Relaxed surfaces of ZnGa2Te4 (I-42m)

Miller indices refer to the conventional cell with roughly a = 5.9 Å, c = 12.2 Å. A slab's termination, or an adsorbate's site, needn't be the most stable one. Unless it was free, the lattice is the bulk crystal's, which may come from another functional.

A (103) slab (8 Ga, 16 Te and 4 Zn atoms), relaxed in r2SCAN:
28
Lattice="5.9451 0 0 -2.9726 10.7868 0 0 0 26.8459" pbc="T T F"
Te 1.415 4.562 7.033
Te 1.676 8.829 7.404
Ga 2.587 6.584 8.05
Te 4.367 2.089 8.648
Zn 2.706 10.621 8.859
Ga 0.052 4.132 9.187
Te -1.338 6.38 9.698
Te -1.294 10.254 10.512
Ga 2.996 1.747 10.893
Te 1.415 3.775 11.46
Zn 3.043 5.86 11.776
Te 1.464 7.985 12.014
Ga 3.041 10.029 12.619
Te 4.606 1.461 12.991
Te -1.339 5.365 13.855
Ga 0.068 7.586 14.224
Te -1.509 9.629 14.83
Zn 3.044 0.966 15.072
Te 1.417 3.053 15.388
Ga 2.997 5.081 15.954
Te 1.678 7.36 16.332
Te 4.609 0.449 17.15
Ga 0.053 2.698 17.661
Zn -0.267 6.996 17.985
Te 4.367 4.741 18.199
Ga 2.589 0.247 18.797
Te -1.298 8.789 19.438
Te 1.418 2.27 19.815

A (001) slab (12 Ga, 24 Te and 6 Zn atoms), relaxed in r2SCAN:
42
Lattice="5.9451 0 0 0 11.8902 0 0 0 32.4666" pbc="T T F"
Zn 0 0 8.489
Te 1.521 4.443 8.497
Te 4.423 7.445 8.498
Te 4.218 1.746 8.582
Te 1.727 10.144 8.583
Ga 2.972 5.944 10.074
Ga 2.973 0 10.246
Ga 0.069 3.16 10.181
Ga 5.875 8.73 10.181
Te 1.338 1.399 11.773
Te 4.527 4.598 11.802
Te 1.417 7.291 11.801
Te 4.61 10.492 11.773
Zn 2.975 2.979 13.193
Zn 2.971 8.911 13.186
Te 4.547 1.393 14.627
Te 1.383 4.547 14.628
Te 4.558 7.343 14.624
Te 1.404 10.498 14.623
Ga 5.943 2.971 16.241
Ga 2.971 5.947 16.225
Ga 0.003 8.92 16.229
Ga 2.975 11.888 16.238
Te 1.585 1.575 17.843
Te 4.356 4.371 17.839
Te 1.574 7.525 17.839
Te 4.376 10.31 17.844
Zn 5.943 0.007 19.281
Zn 0.003 5.939 19.273
Te 4.39 1.627 20.666
Te 1.554 4.319 20.664
Te 4.31 7.518 20.693
Te 1.637 10.316 20.693
Ga 0.001 8.918 22.22
Ga 2.903 0.188 22.286
Ga 3.041 5.758 22.285
Ga 0 2.974 22.393
Te 1.246 7.172 23.884
Te 4.699 10.664 23.884
Te 1.451 1.473 23.969
Te 4.493 4.475 23.969
Zn 2.973 8.917 23.977

A (101) slab (6 Ga, 12 Te and 3 Zn atoms), relaxed in r2SCAN:
21
Lattice="5.9451 0 0 -2.9726 6.7578 0 0 0 29.0323" pbc="T T F"
Te -1.316 3.582 7.031
Te 1.364 6.174 8.306
Ga -0.358 1.704 8.37
Zn 3.076 4.243 9.009
Te 1.559 2.228 10.006
Ga 2.984 0.058 10.524
Te -1.421 4.731 11.198
Te 4.57 0.924 12.466
Ga 2.996 5.556 13.187
Te 1.399 3.507 13.718
Zn 2.978 1.528 14.516
Te -1.573 6.306 15.314
Ga 0.023 4.257 15.845
Te 4.57 2.131 16.567
Te 1.552 5.081 17.834
Ga 2.984 2.997 18.508
Te 1.559 0.828 19.026
Zn 0.103 5.57 20.024
Ga -0.358 1.351 20.663
Te 4.336 3.638 20.726
Te 1.656 6.231 22.001

A (102) slab (10 Ga, 20 Te and 5 Zn atoms), relaxed in r2SCAN:
35
Lattice="5.9451 0 0 0 16.9912 0 0 0 23.0141" pbc="T T F"
Te 4.686 14.915 6.625
Te 4.587 6.41 7.054
Te 4.408 10.675 7.069
Te 4.35 2.059 7.223
Ga 5.588 12.835 7.702
Ga 5.584 4.28 7.848
Zn 5.682 16.873 7.846
Te 1.426 8.565 9.032
Zn 3.117 6.531 9.204
Ga 3.039 10.652 9.267
Te 1.66 12.965 9.355
Ga 2.958 2.095 9.516
Te 1.537 4.316 9.578
Te 1.645 16.815 9.57
Ga 0.068 8.623 11.291
Te 4.594 6.38 11.432
Te 4.439 10.719 11.549
Zn 0.118 12.831 11.507
Te 4.439 14.943 11.465
Te 4.594 2.29 11.582
Ga 0.068 0.047 11.723
Te 1.537 4.355 13.436
Te 1.645 8.846 13.444
Ga 2.958 6.575 13.498
Te 1.66 12.697 13.659
Ga 3.039 15.01 13.747
Zn 3.117 2.139 13.81
Te 1.426 0.106 13.982
Ga 5.584 4.39 15.166
Zn 5.682 8.789 15.168
Ga 5.588 12.827 15.312
Te 4.35 6.611 15.791
Te 4.408 14.987 15.946
Te 4.587 2.261 15.96
Te 4.686 10.746 16.39
